Relaxed structures from a DFT study of the reaction In (adatom) + Ga (top layer) → In (top layer) + Ga (adatom) (incorporation of an adatom) on clean GaAs(110)

They can include metastable forms and reference structures, such as a clean host or a free molecule. Learned potentials proposed many of the starting structures, and made any amorphous part.

A slab (As30Ga30H12In, net moment 1 μB), relaxed in r2SCAN+rVV10 with the first 24 atoms held:
73
Lattice="11.9806 0 0 0 11.2954 0 0 0 25" pbc="T T F"
H 0 0.529 6.033
H 3.994 0.529 6.033
H 7.987 0.529 6.033
H 1.997 3.73 6
H 5.99 3.73 6
H 9.984 3.73 6
H 0 6.176 6.033
H 3.994 6.176 6.033
H 7.987 6.176 6.033
H 1.997 9.378 6
H 5.99 9.378 6
H 9.984 9.378 6
As 0 1.412 7.282
As 3.994 1.412 7.282
As 7.987 1.412 7.282
Ga 1.997 2.824 7.282
Ga 5.99 2.824 7.282
Ga 9.984 2.824 7.282
As 0 7.06 7.282
As 3.994 7.06 7.282
As 7.987 7.06 7.282
Ga 1.997 8.472 7.282
Ga 5.99 8.472 7.282
Ga 9.984 8.472 7.282
Ga 0.007 5.575 9.246
Ga 3.994 5.577 9.246
Ga 7.98 5.575 9.246
Ga 3.993 11.22 9.243
Ga 7.99 11.215 9.234
Ga 11.978 11.215 9.234
As 2.001 4.16 9.294
As 5.986 4.16 9.294
As 9.984 4.172 9.284
As 1.999 9.806 9.298
As 5.988 9.806 9.298
As 9.984 9.803 9.287
As 7.989 1.328 11.249
As 11.978 1.328 11.249
Ga 9.984 8.365 11.246
As 3.993 1.315 11.273
Ga 1.998 2.74 11.266
Ga 5.989 2.74 11.266
Ga 9.984 2.756 11.252
As 3.994 6.948 11.284
As 0.008 6.96 11.272
As 7.979 6.96 11.272
Ga 2.001 8.382 11.269
Ga 5.987 8.382 11.269
As 9.984 4.236 13.228
As 9.983 9.761 13.226
As 1.972 4.163 13.273
As 6.015 4.163 13.273
As 1.987 9.809 13.271
As 5.999 9.809 13.271
Ga 3.993 11.212 13.317
Ga 8.021 11.204 13.261
Ga 11.945 11.203 13.26
Ga 3.993 5.565 13.354
Ga 7.988 5.659 13.383
Ga 11.979 5.659 13.384
Ga 2.036 2.32 14.825
Ga 5.953 2.32 14.825
Ga 9.984 2.414 14.765
Ga 1.982 7.971 14.853
Ga 6.004 7.971 14.853
Ga 9.984 8.284 15.195
As 8.029 1.163 15.417
As 11.939 1.163 15.417
As 3.994 1.092 15.512
As 3.993 6.793 15.49
As 8.008 6.837 15.528
As 11.959 6.837 15.528
In 9.984 10.576 16.909

A slab (As30Ga30H12In, net moment 1 μB), relaxed in r2SCAN+rVV10 with the first 24 atoms held:
73
Lattice="11.9806 0 0 0 11.2954 0 0 0 25" pbc="T T F"
H 0 0.529 6.033
H 3.994 0.529 6.033
H 7.987 0.529 6.033
H 1.997 3.73 6
H 5.99 3.73 6
H 9.984 3.73 6
H 0 6.176 6.033
H 3.994 6.176 6.033
H 7.987 6.176 6.033
H 1.997 9.378 6
H 5.99 9.378 6
H 9.984 9.378 6
As 0 1.412 7.282
As 3.994 1.412 7.282
As 7.987 1.412 7.282
Ga 1.997 2.824 7.282
Ga 5.99 2.824 7.282
Ga 9.984 2.824 7.282
As 0 7.06 7.282
As 3.994 7.06 7.282
As 7.987 7.06 7.282
Ga 1.997 8.472 7.282
Ga 5.99 8.472 7.282
Ga 9.984 8.472 7.282
Ga 0.002 5.57 9.24
Ga 3.991 5.57 9.24
Ga 7.987 5.565 9.229
Ga 0.004 11.225 9.249
Ga 3.989 11.225 9.249
Ga 7.987 11.219 9.237
As 1.997 4.157 9.294
As 5.988 4.158 9.296
As 9.987 4.158 9.295
As 1.997 9.805 9.298
As 5.986 9.812 9.289
As 9.989 9.812 9.289
As 7.987 1.321 11.249
As 7.987 6.986 11.231
As 0.004 1.316 11.28
As 3.989 1.316 11.28
Ga 1.997 2.741 11.27
Ga 5.985 2.732 11.268
Ga 9.989 2.732 11.268
As 0.007 6.953 11.271
As 3.986 6.953 11.271
Ga 1.997 8.391 11.276
Ga 5.971 8.385 11.251
Ga 10.004 8.385 11.251
Ga 7.987 5.578 13.236
As 5.982 9.833 13.234
As 9.992 9.833 13.234
As 5.998 4.138 13.271
As 9.976 4.138 13.271
As 1.997 4.162 13.275
Ga 4.007 5.568 13.329
Ga 11.967 5.568 13.329
As 1.997 9.835 13.272
Ga 7.987 11.251 13.294
Ga 3.995 11.274 13.369
Ga 11.979 11.274 13.37
Ga 1.997 7.987 14.817
Ga 5.923 8.008 14.788
Ga 10.051 8.008 14.788
Ga 1.997 2.342 14.871
Ga 6.008 2.444 15.049
Ga 9.966 2.445 15.049
As 7.987 6.868 15.372
As 7.987 1.058 15.452
As 3.997 1.166 15.532
As 11.977 1.166 15.532
As 0.009 6.78 15.495
As 3.984 6.78 15.495
In 7.986 4.128 16.564

A slab (As30Ga30H12In, net moment 1 μB), relaxed in r2SCAN+rVV10 with the first 24 atoms held:
73
Lattice="11.9806 0 0 0 11.2954 0 0 0 25" pbc="T T F"
H 0 0.529 6.033
H 3.994 0.529 6.033
H 7.987 0.529 6.033
H 1.997 3.73 6
H 5.99 3.73 6
H 9.984 3.73 6
H 0 6.176 6.033
H 3.994 6.176 6.033
H 7.987 6.176 6.033
H 1.997 9.378 6
H 5.99 9.378 6
H 9.984 9.378 6
As 0 1.412 7.282
As 3.994 1.412 7.282
As 7.987 1.412 7.282
Ga 1.997 2.824 7.282
Ga 5.99 2.824 7.282
Ga 9.984 2.824 7.282
As 0 7.06 7.282
As 3.994 7.06 7.282
As 7.987 7.06 7.282
Ga 1.997 8.472 7.282
Ga 5.99 8.472 7.282
Ga 9.984 8.472 7.282
Ga 0.008 5.567 9.241
Ga 3.994 5.577 9.245
Ga 7.978 5.574 9.245
Ga 7.988 11.218 9.241
Ga 11.979 11.218 9.232
As 2.004 4.157 9.297
As 5.985 4.159 9.291
As 9.982 4.17 9.285
As 1.998 9.809 9.295
As 5.987 9.807 9.3
As 9.986 9.806 9.282
Ga 3.994 11.226 9.253
As 0 1.334 11.244
Ga 9.995 8.351 11.224
As 3.995 1.319 11.293
As 7.988 1.333 11.262
Ga 1.999 2.745 11.275
Ga 5.991 2.753 11.271
Ga 9.984 2.759 11.256
As 0.009 6.937 11.271
As 3.988 6.952 11.28
As 7.983 6.967 11.264
Ga 1.99 8.369 11.253
Ga 5.985 8.386 11.275
As 6.025 4.222 13.241
As 9.978 4.229 13.242
As 9.994 9.744 13.193
Ga 11.944 11.195 13.241
As 1.976 4.148 13.3
As 1.975 9.787 13.251
As 5.998 9.818 13.278
Ga 3.968 11.194 13.329
Ga 8.043 11.189 13.263
Ga 3.986 5.58 13.355
Ga 8.004 5.693 13.387
Ga 11.979 5.651 13.402
Ga 2.002 2.28 14.838
Ga 10.01 2.397 14.77
Ga 1.978 7.971 14.858
Ga 6.009 7.98 14.86
In 5.937 2.296 14.963
Ga 9.997 8.336 15.209
As 11.923 1.117 15.416
As 8.177 1.034 15.482
As 3.995 6.801 15.495
As 11.952 6.849 15.536
As 8.025 6.866 15.534
As 3.839 0.946 15.59
Ga 10.043 10.565 16.694

A slab (As30Ga30H12In, net moment 1 μB), relaxed in r2SCAN+rVV10 with the first 24 atoms held:
73
Lattice="11.9806 0 0 0 11.2954 0 0 0 25" pbc="T T F"
H 0 0.529 6.033
H 3.994 0.529 6.033
H 7.987 0.529 6.033
H 1.997 3.73 6
H 5.99 3.73 6
H 9.984 3.73 6
H 0 6.176 6.033
H 3.994 6.176 6.033
H 7.987 6.176 6.033
H 1.997 9.378 6
H 5.99 9.378 6
H 9.984 9.378 6
As 0 1.412 7.282
As 3.994 1.412 7.282
As 7.987 1.412 7.282
Ga 1.997 2.824 7.282
Ga 5.99 2.824 7.282
Ga 9.984 2.824 7.282
As 0 7.06 7.282
As 3.994 7.06 7.282
As 7.987 7.06 7.282
Ga 1.997 8.472 7.282
Ga 5.99 8.472 7.282
Ga 9.984 8.472 7.282
Ga 0 5.568 9.24
Ga 3.997 5.565 9.233
Ga 7.984 5.565 9.233
Ga 0 11.229 9.246
As 1.995 4.155 9.299
As 5.99 4.151 9.286
As 9.986 4.155 9.299
As 1.99 9.811 9.292
As 5.99 9.823 9.283
As 9.991 9.811 9.292
Ga 3.985 11.226 9.251
Ga 7.995 11.226 9.252
Ga 5.99 2.72 11.249
As 3.99 6.987 11.238
As 7.991 6.987 11.238
Ga 5.99 8.408 11.248
As 0 1.297 11.289
As 3.985 1.313 11.283
As 7.996 1.313 11.283
Ga 1.992 2.733 11.274
Ga 9.989 2.733 11.274
As 0 6.949 11.274
Ga 1.986 8.386 11.256
Ga 9.995 8.386 11.257
As 5.99 4.153 13.194
Ga 4.025 5.571 13.245
Ga 7.955 5.571 13.245
As 5.99 9.898 13.219
As 2.014 4.154 13.282
As 9.967 4.154 13.282
Ga 0 5.55 13.324
As 2.02 9.796 13.267
As 9.96 9.796 13.267
Ga 3.984 0.008 13.397
Ga 7.996 0.009 13.397
Ga 0 11.202 13.359
Ga 1.957 7.959 14.829
Ga 10.024 7.959 14.829
Ga 5.991 8.082 14.754
Ga 1.994 2.308 14.859
Ga 9.986 2.308 14.859
In 5.99 2.686 15.391
As 4.053 6.811 15.413
As 7.928 6.811 15.413
As 0 1.135 15.492
As 0 6.728 15.521
As 3.901 1.079 15.592
As 8.08 1.079 15.592
Ga 5.989 5.188 16.818

A slab (As30Ga30H12In, net moment 1 μB), relaxed in r2SCAN+rVV10 with the first 24 atoms held:
73
Lattice="11.9806 0 0 0 11.2954 0 0 0 25" pbc="T T F"
H 0 0.529 6.033
H 3.994 0.529 6.033
H 7.987 0.529 6.033
H 1.997 3.73 6
H 5.99 3.73 6
H 9.984 3.73 6
H 0 6.176 6.033
H 3.994 6.176 6.033
H 7.987 6.176 6.033
H 1.997 9.378 6
H 5.99 9.378 6
H 9.984 9.378 6
As 0 1.412 7.282
As 3.994 1.412 7.282
As 7.987 1.412 7.282
Ga 1.997 2.824 7.282
Ga 5.99 2.824 7.282
Ga 9.984 2.824 7.282
As 0 7.06 7.282
As 3.994 7.06 7.282
As 7.987 7.06 7.282
Ga 1.997 8.472 7.282
Ga 5.99 8.472 7.282
Ga 9.984 8.472 7.282
Ga 0 5.57 9.242
Ga 3.987 5.573 9.244
Ga 7.994 5.573 9.244
Ga 0 11.225 9.243
Ga 3.996 11.219 9.243
Ga 7.985 11.219 9.243
As 1.994 4.157 9.296
As 5.99 4.17 9.28
As 9.987 4.157 9.296
As 1.991 9.81 9.294
As 5.99 9.806 9.286
As 9.989 9.81 9.294
Ga 5.99 8.368 11.243
As 0 1.317 11.276
As 3.996 1.331 11.266
As 7.985 1.331 11.266
Ga 1.996 2.743 11.273
Ga 9.984 2.743 11.273
Ga 5.99 2.763 11.251
As 0 6.925 11.286
As 3.979 6.968 11.262
As 8.002 6.968 11.262
Ga 1.98 8.373 11.253
Ga 10 8.373 11.253
As 5.99 4.294 13.181
As 5.99 9.777 13.215
As 2.032 4.15 13.293
As 9.949 4.15 13.293
As 1.996 9.79 13.252
As 9.985 9.79 13.252
Ga 0 11.203 13.314
Ga 4.005 11.195 13.278
Ga 7.976 11.195 13.278
Ga 0 5.546 13.37
Ga 3.987 5.683 13.377
Ga 7.994 5.683 13.377
Ga 1.946 2.284 14.829
Ga 10.035 2.284 14.829
In 5.991 2.413 14.909
Ga 2.004 7.973 14.854
Ga 9.977 7.973 14.855
Ga 5.99 8.298 15.182
As 3.911 1.008 15.511
As 8.071 1.009 15.511
As 0 1.066 15.516
As 0 6.787 15.499
As 4.016 6.851 15.529
As 7.965 6.851 15.529
Ga 5.991 10.539 16.655

A slab (As30Ga30H12In, net moment 1 μB), relaxed in r2SCAN+rVV10 with the first 24 atoms held:
73
Lattice="11.9806 0 0 0 11.2954 0 0 0 25" pbc="T T F"
H 0 0.529 6.033
H 3.994 0.529 6.033
H 7.987 0.529 6.033
H 1.997 3.73 6
H 5.99 3.73 6
H 9.984 3.73 6
H 0 6.176 6.033
H 3.994 6.176 6.033
H 7.987 6.176 6.033
H 1.997 9.378 6
H 5.99 9.378 6
H 9.984 9.378 6
As 0 1.412 7.282
As 3.994 1.412 7.282
As 7.987 1.412 7.282
Ga 1.997 2.824 7.282
Ga 5.99 2.824 7.282
Ga 9.984 2.824 7.282
As 0 7.06 7.282
As 3.994 7.06 7.282
As 7.987 7.06 7.282
Ga 1.997 8.472 7.282
Ga 5.99 8.472 7.282
Ga 9.984 8.472 7.282
Ga 0.004 5.563 9.237
Ga 3.992 5.569 9.24
Ga 7.986 5.563 9.226
Ga 0.005 11.229 9.247
Ga 7.986 11.222 9.246
As 2 4.152 9.298
As 5.988 4.155 9.294
As 9.985 4.154 9.297
As 1.994 9.809 9.295
As 5.984 9.817 9.288
As 9.991 9.818 9.284
Ga 3.988 11.229 9.255
As 7.993 7.011 11.207
Ga 10.02 8.387 11.238
As 0.004 1.309 11.286
As 3.991 1.308 11.297
As 7.983 1.307 11.276
Ga 1.997 2.734 11.274
Ga 5.985 2.728 11.267
Ga 9.985 2.716 11.262
As 0.01 6.942 11.269
As 3.98 6.97 11.26
Ga 1.986 8.396 11.271
Ga 5.969 8.398 11.256
As 5.996 4.187 13.222
Ga 7.988 5.595 13.188
As 10.001 9.814 13.229
As 9.966 4.138 13.255
As 2.003 4.155 13.277
Ga 4 5.587 13.309
Ga 11.969 5.557 13.331
As 1.99 9.829 13.271
As 5.989 9.826 13.258
Ga 8.004 11.239 13.341
Ga 3.99 11.265 13.396
Ga 11.974 11.275 13.385
Ga 1.997 7.985 14.818
Ga 5.917 7.985 14.801
Ga 10.07 7.994 14.79
Ga 1.976 2.337 14.877
Ga 9.959 2.462 15.061
In 6.036 2.5 15.253
As 8.002 6.841 15.361
As 8.126 0.947 15.535
As 11.962 1.188 15.538
As 0.019 6.764 15.501
As 3.976 6.762 15.497
As 3.88 1.074 15.596
Ga 8.192 4.248 16.284

A slab (As30Ga30H12In, net moment 1 μB), relaxed in r2SCAN+rVV10 with the first 24 atoms held:
73
Lattice="11.9806 0 0 0 11.2954 0 0 0 25" pbc="T T F"
H 0 0.529 6.033
H 3.994 0.529 6.033
H 7.987 0.529 6.033
H 1.997 3.73 6
H 5.99 3.73 6
H 9.984 3.73 6
H 0 6.176 6.033
H 3.994 6.176 6.033
H 7.987 6.176 6.033
H 1.997 9.378 6
H 5.99 9.378 6
H 9.984 9.378 6
As 0 1.412 7.282
As 3.994 1.412 7.282
As 7.987 1.412 7.282
Ga 1.997 2.824 7.282
Ga 5.99 2.824 7.282
Ga 9.984 2.824 7.282
As 0 7.06 7.282
As 3.994 7.06 7.282
As 7.987 7.06 7.282
Ga 1.997 8.472 7.282
Ga 5.99 8.472 7.282
Ga 9.984 8.472 7.282
Ga 0.001 5.563 9.236
Ga 3.994 5.57 9.239
Ga 7.985 5.568 9.239
Ga -0.001 11.225 9.241
As 1.999 4.155 9.291
As 5.99 4.155 9.293
As 9.982 4.155 9.297
As 1.994 9.813 9.29
As 5.993 9.814 9.291
As 9.984 9.814 9.287
Ga 3.994 11.225 9.251
Ga 7.987 11.227 9.25
As 3.998 6.981 11.249
Ga 1.985 8.372 11.242
Ga 9.987 8.378 11.241
As 0.002 1.318 11.268
As 3.992 1.318 11.286
As 7.986 1.315 11.29
Ga 1.998 2.737 11.265
Ga 5.99 2.742 11.27
Ga 9.983 2.735 11.272
As 11.972 6.949 11.259
As 7.99 6.965 11.256
Ga 5.998 8.397 11.262
As 2.007 4.19 13.221
As 5.983 4.218 13.229
As 1.986 9.783 13.245
As 9.997 9.797 13.236
As 9.982 4.159 13.277
Ga 0.004 5.589 13.332
Ga 3.983 5.627 13.313
Ga 7.993 5.605 13.324
As 5.986 9.831 13.263
Ga 0.015 11.221 13.309
Ga 3.952 11.222 13.337
Ga 8.01 11.22 13.348
Ga 1.99 7.971 14.834
Ga 5.991 7.991 14.819
Ga 9.989 7.981 14.819
Ga 9.993 2.341 14.872
In 6.004 2.341 15.015
Ga 1.988 2.668 15.067
As 0.038 1.177 15.412
As 3.819 1.058 15.508
As 3.998 6.796 15.49
As 7.987 6.799 15.486
As 11.975 6.781 15.498
As 8.138 1.003 15.578
Ga 1.861 1.654 17.506

A slab (As30Ga30H12In, net moment 1 μB), relaxed in r2SCAN+rVV10 with the first 24 atoms held:
73
Lattice="11.9806 0 0 0 11.2954 0 0 0 25" pbc="T T F"
H 0 0.529 6.033
H 3.994 0.529 6.033
H 7.987 0.529 6.033
H 1.997 3.73 6
H 5.99 3.73 6
H 9.984 3.73 6
H 0 6.176 6.033
H 3.994 6.176 6.033
H 7.987 6.176 6.033
H 1.997 9.378 6
H 5.99 9.378 6
H 9.984 9.378 6
As 0 1.412 7.282
As 3.994 1.412 7.282
As 7.987 1.412 7.282
Ga 1.997 2.824 7.282
Ga 5.99 2.824 7.282
Ga 9.984 2.824 7.282
As 0 7.06 7.282
As 3.994 7.06 7.282
As 7.987 7.06 7.282
Ga 1.997 8.472 7.282
Ga 5.99 8.472 7.282
Ga 9.984 8.472 7.282
Ga 0 5.568 9.238
Ga 3.994 5.572 9.241
Ga 7.986 5.572 9.241
Ga 0 11.221 9.24
Ga 3.994 11.223 9.248
Ga 7.986 11.223 9.248
As 1.996 4.16 9.293
As 5.99 4.159 9.29
As 9.984 4.159 9.293
As 1.995 9.81 9.292
As 5.99 9.811 9.289
As 9.986 9.81 9.292
As 0 1.306 11.27
As 3.986 1.322 11.277
As 7.994 1.322 11.277
Ga 1.989 2.738 11.262
Ga 5.99 2.739 11.261
Ga 9.991 2.738 11.262
As 0 6.942 11.272
As 3.991 6.977 11.256
As 7.99 6.977 11.257
Ga 1.984 8.376 11.252
Ga 5.99 8.393 11.26
Ga 9.996 8.376 11.252
As 5.99 4.21 13.222
As 5.99 9.862 13.212
As 2.009 4.161 13.266
As 9.972 4.161 13.266
Ga 0 5.569 13.341
Ga 4.001 5.609 13.307
Ga 7.98 5.609 13.307
As 1.991 9.793 13.251
As 9.989 9.793 13.251
Ga 0 11.224 13.334
Ga 3.971 11.241 13.34
Ga 8.01 11.241 13.341
Ga 1.972 2.321 14.825
Ga 10.008 2.321 14.825
Ga 1.975 7.995 14.865
Ga 10.006 7.995 14.865
In 5.99 2.311 14.976
Ga 5.99 8.32 15.036
As 4.02 6.834 15.43
As 7.961 6.834 15.43
As 0 1.132 15.491
As 0 6.768 15.514
As 3.841 1.015 15.567
As 8.14 1.015 15.567
Ga 5.991 7.314 17.469

A slab (As30Ga30H12In, net moment 1 μB), relaxed in r2SCAN+rVV10 with the first 24 atoms held:
73
Lattice="11.9806 0 0 0 11.2954 0 0 0 25" pbc="T T F"
H 0 0.529 6.033
H 3.994 0.529 6.033
H 7.987 0.529 6.033
H 1.997 3.73 6
H 5.99 3.73 6
H 9.984 3.73 6
H 0 6.176 6.033
H 3.994 6.176 6.033
H 7.987 6.176 6.033
H 1.997 9.378 6
H 5.99 9.378 6
H 9.984 9.378 6
As 0 1.412 7.282
As 3.994 1.412 7.282
As 7.987 1.412 7.282
Ga 1.997 2.824 7.282
Ga 5.99 2.824 7.282
Ga 9.984 2.824 7.282
As 0 7.06 7.282
As 3.994 7.06 7.282
As 7.987 7.06 7.282
Ga 1.997 8.472 7.282
Ga 5.99 8.472 7.282
Ga 9.984 8.472 7.282
Ga 3.995 5.563 9.227
Ga 7.988 5.569 9.24
Ga 11.977 5.563 9.237
Ga 3.995 11.222 9.247
Ga 11.976 11.228 9.248
As 1.996 4.154 9.296
As 5.993 4.154 9.293
As 9.981 4.151 9.298
As 1.989 9.818 9.284
As 5.996 9.816 9.289
As 9.986 9.809 9.294
Ga 7.992 11.228 9.255
As 3.987 7.009 11.21
Ga 1.962 8.386 11.239
As 3.998 1.309 11.275
As 7.989 1.308 11.298
As 11.977 1.309 11.285
Ga 1.995 2.718 11.262
Ga 5.996 2.729 11.267
Ga 9.983 2.733 11.276
As 11.971 6.941 11.269
As 8.001 6.97 11.259
Ga 6.011 8.398 11.258
Ga 9.995 8.395 11.27
As 5.984 4.184 13.223
Ga 3.991 5.59 13.192
As 1.981 9.814 13.229
As 2.014 4.133 13.255
As 9.977 4.154 13.278
Ga 0.014 5.555 13.331
Ga 7.98 5.585 13.308
As 5.991 9.826 13.26
As 9.991 9.83 13.269
Ga 3.977 11.242 13.341
Ga 0.008 11.276 13.386
Ga 7.991 11.264 13.397
Ga 1.913 7.993 14.79
Ga 6.059 7.983 14.802
Ga 9.983 7.986 14.816
Ga 10.003 2.338 14.879
Ga 2.019 2.467 15.071
In 5.946 2.492 15.249
As 3.978 6.836 15.365
As 3.853 0.948 15.535
As 0.017 1.187 15.538
As 8.005 6.763 15.494
As 11.961 6.765 15.499
As 8.103 1.073 15.598
Ga 3.785 4.24 16.294
